Relaxed point defects in AgAlS2 (I-42d)

Each is one defect in a periodic cell, named by the atoms that it adds and removes. Nearby atoms may have rearranged, and its site needn't be the most stable one. Unless it was free, the lattice is the bulk crystal's, which may come from another functional.

Sn in place of one Al atom (Ag12Al11S24Sn, charge -1), loosely relaxed in r2SCAN:
48
Lattice="-8.5949 2.865 -5.171 -2.865 8.5949 5.171 2.865 8.5949 -5.171" pbc="T T T"
Ag -5.742 8.645 -7.799
S -3.941 10.136 -6.774
S -7.295 12.856 -6.626
S -7.191 6.98 -6.445
Sn -6.082 10.894 -5.348
Ag -8.578 2.95 -5.168
Al -5.721 5.819 -5.17
Ag -2.836 8.478 -5.239
Al -5.678 17.088 -5.198
Ag -2.796 14 -4.968
Ag -8.445 8.628 -4.907
S -1.286 10.048 -3.97
S -6.829 4.311 -3.927
S 1.129 7.242 -3.899
S -4.63 7.282 -3.856
S -4.708 12.715 -3.919
S -6.888 15.726 -3.866
S -7.286 9.947 -3.093
Al -5.526 2.832 -2.793
Ag -8.539 5.774 -2.678
Al -5.701 14.256 -2.657
Ag -2.859 5.941 -2.571
Al -0.069 8.709 -2.633
Ag -2.956 11.485 -2.624
Al -0.039 14.258 -2.558
Al -5.837 8.491 -2.346
Ag -8.959 11.67 -2.155
S -4.205 4.07 -1.421
S -4.26 15.463 -1.379
S -1.453 1.695 -1.319
S -4.218 9.661 -1.272
S -1.498 13.1 -1.286
S -7.147 13.239 -1.251
S -1.313 7.427 -1.214
S -7.098 7.127 -1.088
S -10.154 9.625 -1.143
Ag -5.511 11.559 -0.178
Al -2.903 2.866 -0.042
Al -2.812 8.545 0.05
Ag -0.034 11.491 0.048
Al -2.859 14.359 -0.012
S -7.258 10.049 0.998
S -1.74 4.288 1.264
S -4.027 7.117 1.309
S -1.73 10.071 1.339
S -4.052 12.983 1.323
Ag -5.772 8.631 2.491
Al -2.9 11.526 2.604

Sn in place of one Al atom (Ag24Al23S48Sn, charge +1), relaxed in r2SCAN:
96
Lattice="-5.7299 5.7299 -10.342 -8.5949 -8.5949 -5.171 -8.5949 8.5949 5.171" pbc="T T T"
S -12.633 -1.444 -14.228
Ag -14.289 0.057 -13.008
S -12.829 -4.155 -11.729
S -18.642 1.691 -11.663
S -12.89 1.684 -11.633
Ag -11.398 0.056 -10.37
Al -8.592 2.859 -10.353
Al -14.322 2.861 -10.343
Ag -11.476 5.7 -10.342
S -9.767 -4.309 -9.056
S -15.492 1.413 -9.055
S -18.863 4.278 -9.069
S -7.421 4.303 -9.056
S -9.798 7.168 -9.069
S -13.039 -1.367 -8.955
S -9.753 1.447 -9.028
S -13.159 4.284 -9.04
S -15.512 7.148 -9.036
Al -8.591 -0.008 -7.752
Ag -5.78 2.773 -7.841
Ag -17.181 2.855 -7.755
Ag -11.456 2.871 -7.757
Al -20.003 5.741 -7.81
Al -14.33 5.722 -7.751
Al -8.648 5.713 -7.809
Ag -17.194 8.591 -7.756
Ag -11.486 8.59 -7.761
Ag -11.377 -2.911 -7.676
Al -14.339 0.049 -7.697
S -10.032 -6.904 -6.468
S -15.751 -1.177 -6.452
S -15.763 4.547 -6.463
S -10.02 4.562 -6.458
S -18.634 6.894 -6.456
S -12.897 6.898 -6.463
S -7.242 7.018 -6.544
S -15.757 10.278 -6.464
S -10.019 -1.16 -6.44
S -12.882 1.198 -6.44
S -7.165 1.166 -6.449
Ag -8.587 -2.871 -5.168
Al -11.463 -0.001 -5.151
Al -5.731 -0.018 -5.164
Ag -8.662 2.81 -5.204
Al -17.186 5.723 -5.171
Al -11.475 5.725 -5.17
Sn -5.734 5.726 -5.168
Ag -14.337 8.582 -5.173
Al -11.468 11.456 -5.19
Ag -14.334 2.879 -5.148
Ag -8.668 8.66 -5.118
S -10.303 -4.291 -3.896
S -12.641 -1.434 -3.875
S -6.904 -1.44 -3.868
S -16.017 1.426 -3.879
S -4.563 1.43 -3.875
S -12.632 4.295 -3.869
S -16.021 7.155 -3.875
S -10.297 7.157 -3.878
S -12.623 10.009 -3.898
S -10.295 1.417 -3.846
S -7.025 4.225 -3.783
Al -11.464 -2.863 -2.589
Al -5.724 -2.873 -2.586
Ag -14.331 -0.005 -2.584
Ag -8.598 -0.023 -2.575
Ag -2.861 -0.008 -2.576
Al -17.185 2.856 -2.585
Al -11.472 2.861 -2.571
Ag -14.326 5.727 -2.586
Al -11.466 8.589 -2.579
Al -5.721 2.808 -2.533
Ag -8.681 5.772 -2.489
S -10.032 -1.708 -1.287
S -4.298 -1.696 -1.291
S -12.906 1.684 -1.292
S -7.181 1.668 -1.273
S -15.763 4.039 -1.297
S -10.044 4.022 -1.266
S -4.31 4.041 -1.293
S -12.897 7.417 -1.292
S -10.013 9.755 -1.304
Ag -11.455 0.004 -0.018
Al -14.328 2.871 -0.009
Al -8.61 2.852 0.022
Al -2.867 2.861 -0.01
Ag -11.472 5.732 0.01
Ag -5.734 5.723 0.023
Al -8.602 8.588 0.015
Ag -11.419 11.4 0.038
S -13.155 4.286 1.296
S -7.435 4.296 1.29
S -9.778 7.155 1.296
Al -8.601 5.727 2.587
S -7.171 6.904 3.878
Ag -8.599 8.596 5.153

Sn in place of one Al atom (Ag24Al23S48Sn, atomic moments summing to 0.7 μB), relaxed in r2SCAN:
96
Lattice="-5.7299 5.7299 -10.342 -8.5949 -8.5949 -5.171 -8.5949 8.5949 5.171" pbc="T T T"
S -12.589 -1.476 -14.241
Ag -14.258 0.034 -13.035
S -12.728 -4.262 -11.837
S -18.64 1.671 -11.695
S -12.88 1.677 -11.66
Ag -11.4 0.041 -10.393
Al -20.031 2.854 -10.381
Al -14.322 2.82 -10.345
Al -8.581 2.862 -10.348
Ag -11.472 5.566 -10.344
S -18.773 4.285 -9.174
S -7.437 4.324 -9.071
S -9.849 7.136 -9.144
S -9.762 -4.307 -9.033
S -15.481 1.393 -9.044
S -9.744 1.441 -9.042
S -13.174 4.232 -9.014
S -15.512 7.144 -8.996
S -12.95 -1.282 -8.878
Ag -5.781 2.792 -7.884
Al -8.591 -0.008 -7.753
Ag -17.192 2.835 -7.787
Al -19.965 5.656 -7.847
Al -8.648 5.773 -7.823
Ag -11.481 8.563 -7.777
Ag -11.4 -2.919 -7.675
Al -14.269 0.068 -7.676
Ag -11.42 2.849 -7.726
Al -14.328 5.692 -7.738
Ag -17.206 8.598 -7.727
S -7.285 7.086 -6.63
S -10.039 -6.913 -6.469
S -7.14 1.163 -6.487
S -15.777 4.531 -6.455
S -10 4.57 -6.47
S -18.634 6.866 -6.481
S -12.889 6.873 -6.461
S -15.746 10.276 -6.456
S -15.714 -1.156 -6.436
S -10.008 -1.15 -6.429
S -12.891 1.26 -6.353
Ag -8.575 -2.887 -5.183
Al -17.179 -0.008 -5.166
Al -5.722 -0.004 -5.17
Ag -8.642 2.786 -5.229
Al -17.202 5.716 -5.174
Al -11.44 5.72 -5.172
Sn -5.707 5.701 -5.169
Ag -14.328 8.565 -5.176
Al -11.456 0.012 -5.143
Ag -14.369 2.922 -5.078
Ag -8.662 8.639 -5.134
S -10.308 -4.304 -3.935
S -12.633 -1.443 -3.885
S -6.895 -1.444 -3.89
S -16.03 1.419 -3.852
S -4.581 1.433 -3.86
S -12.601 4.308 -3.854
S -16.027 7.148 -3.883
S -10.274 7.145 -3.862
S -12.59 9.989 -3.93
S -10.277 1.412 -3.834
S -7.121 4.135 -3.71
Al -11.457 -2.889 -2.616
Al -5.721 -2.882 -2.608
Ag -14.329 -0.029 -2.599
Ag -8.583 -0.027 -2.574
Ag -2.855 -0.001 -2.617
Al -17.194 2.855 -2.571
Al -11.447 2.861 -2.566
Ag -14.323 5.73 -2.597
Al -11.447 8.587 -2.588
Al -5.799 2.784 -2.516
Ag -8.639 5.775 -2.465
S -10.006 -1.749 -1.319
S -4.267 -1.723 -1.336
S -12.9 1.675 -1.32
S -15.742 4.022 -1.299
S -4.335 4.014 -1.312
S -12.891 7.425 -1.298
S -10.006 9.75 -1.3
S -7.176 1.594 -1.196
S -10.046 4.005 -1.227
Ag -11.366 0.04 -0.098
Ag -17.188 0.004 -0.018
Al -14.312 2.845 -0.012
Al -8.604 2.826 0.04
Al -2.897 2.851 -0.029
Ag -11.469 5.743 0.005
Ag -5.73 5.704 0.014
Ag -11.412 11.408 0.048
S -13.146 4.279 1.279
S -7.435 4.286 1.3
S -9.762 7.154 1.287
Al -8.597 5.723 2.586
S -7.168 6.895 3.876

Sn in place of one Al atom (Ag12Al11S24Sn, charge +1), loosely relaxed in HSE06:
48
Lattice="-8.5949 2.865 -5.171 -2.865 8.5949 5.171 2.865 8.5949 -5.171" pbc="T T T"
Ag -5.784 8.504 -7.83
S -4.257 10.195 -6.567
S -7.233 12.725 -6.535
S -7.174 6.899 -6.449
Al -5.739 5.724 -5.174
Sn -5.738 11.452 -5.178
Ag -2.855 8.551 -5.14
S -6.904 4.283 -3.888
S -4.567 7.156 -3.882
S 1.176 7.165 -3.886
S -1.187 10.016 -3.904
S -6.877 15.73 -3.89
S -6.995 9.965 -3.79
S -4.469 12.931 -3.797
Ag -8.568 5.774 -2.656
Al -5.683 2.876 -2.64
Ag -2.867 5.723 -2.579
Al -0.042 8.567 -2.633
Al -5.706 8.545 -2.541
Ag -2.796 11.409 -2.51
Ag -8.674 11.507 -2.499
Al -5.737 14.357 -2.537
S -1.434 1.697 -1.3
S -4.313 4.033 -1.292
S -7.165 7.395 -1.287
S -1.433 7.427 -1.296
S -10.031 9.748 -1.275
S -4.302 9.766 -1.285
S -7.158 13.156 -1.288
S -1.439 13.174 -1.297
S -4.278 15.512 -1.292
Al -2.872 2.855 -0.022
Ag -0.055 5.695 -0.02
Ag -5.674 5.767 -0.005
Al -8.588 8.584 -0.006
Al -2.862 8.597 -0.001
Ag -5.715 11.472 0.015
Al -2.869 14.323 0.005
Ag -0.059 11.521 0.056
S -1.726 4.286 1.288
S -4.019 7.173 1.302
S -7.407 10.012 1.273
S -1.699 10.033 1.289
S -4.035 12.896 1.297
Al -2.863 5.732 2.585
Ag -5.715 8.606 2.584
Al -2.871 11.462 2.585
Ag -2.871 8.602 5.156

Sn in place of one Al atom (Ag12Al11S24Sn, atomic moments summing to 0.7 μB), relaxed in HSE06:
48
Lattice="-8.5949 2.865 -5.171 -2.865 8.5949 5.171 2.865 8.5949 -5.171" pbc="T T T"
Ag -5.795 8.505 -7.855
S -4.181 10.121 -6.711
S -7.32 12.817 -6.614
S -7.174 6.896 -6.458
Al -5.729 5.732 -5.18
Sn -5.737 11.439 -5.184
Al -0.037 11.459 -5.202
Al -5.707 17.146 -5.177
Ag -2.937 8.583 -5.147
S -6.872 4.266 -3.917
S -4.589 7.156 -3.862
S 1.152 7.198 -3.867
S -1.253 10.037 -3.947
S -6.866 15.716 -3.887
S -7.086 9.885 -3.674
S -4.391 12.996 -3.702
Al -5.647 2.816 -2.698
Ag -8.564 5.749 -2.689
Ag -2.864 5.751 -2.575
Al -0.075 8.64 -2.646
Al 0.008 14.319 -2.566
Al -5.771 8.511 -2.507
Ag -2.815 11.406 -2.483
Ag -8.658 11.516 -2.476
Al -5.676 14.387 -2.525
S -1.446 1.701 -1.296
S -4.307 4.026 -1.343
S -1.419 7.435 -1.296
S -4.303 9.717 -1.282
S -7.14 13.195 -1.297
S -1.439 13.189 -1.268
S -7.165 7.302 -1.241
S -10.033 9.731 -1.246
S -4.283 15.568 -1.226
Ag -5.663 11.513 -0.054
Ag -0.014 0.011 -0.003
Ag -5.632 5.726 0.04
Ag -0.032 5.69 -0.001
Al -2.852 8.583 0.005
Al -2.864 14.354 0.018
Ag -0.069 11.503 0.056
S -7.33 10.011 1.177
S -1.748 4.291 1.272
S -4.003 7.175 1.327
S -1.71 10.026 1.312
S -4.027 12.909 1.302
Ag -5.73 8.597 2.582
Al -2.88 11.463 2.591

Sn in place of one Al atom (Ag12Al11S24Sn, charge -1), loosely relaxed in HSE06:
48
Lattice="-8.5949 2.865 -5.171 -2.865 8.5949 5.171 2.865 8.5949 -5.171" pbc="T T T"
Ag -5.738 8.645 -7.813
S -3.971 10.153 -6.761
S -7.286 12.828 -6.62
S -7.189 6.99 -6.445
Sn -6.078 10.91 -5.342
Ag -8.583 2.947 -5.159
Al -5.725 5.822 -5.175
Ag -2.848 8.485 -5.249
Ag -2.803 13.994 -4.974
Ag -8.458 8.634 -4.906
S -1.282 10.043 -3.978
S -6.82 4.31 -3.929
S 1.124 7.236 -3.904
S -4.635 7.286 -3.863
S -4.716 12.723 -3.909
S -6.876 15.728 -3.875
S -7.265 9.942 -3.11
Al -5.538 2.828 -2.778
Ag -8.537 5.768 -2.669
Ag -2.854 5.949 -2.574
Al -0.065 8.711 -2.64
Ag -2.953 11.481 -2.626
Al -0.032 14.25 -2.553
Al -5.709 14.26 -2.647
Al -5.83 8.493 -2.344
Ag -8.947 11.659 -2.164
S -4.199 4.07 -1.426
S -4.258 15.463 -1.382
S -1.45 1.699 -1.32
S -4.209 9.657 -1.269
S -1.499 13.104 -1.286
S -1.315 7.448 -1.215
S -7.151 13.236 -1.244
S -7.097 7.138 -1.092
S -10.156 9.627 -1.144
Ag -5.518 11.552 -0.176
Al -2.903 2.864 -0.047
Al -8.542 8.5 -0.037
Ag -0.026 11.486 0.044
Al -2.864 14.355 -0.014
Al -2.815 8.541 0.063
S -7.273 10.05 1.009
S -1.743 4.279 1.265
S -4.022 7.103 1.319
S -1.73 10.074 1.341
S -4.049 12.976 1.323
Ag -5.769 8.632 2.492
Al -2.896 11.529 2.609
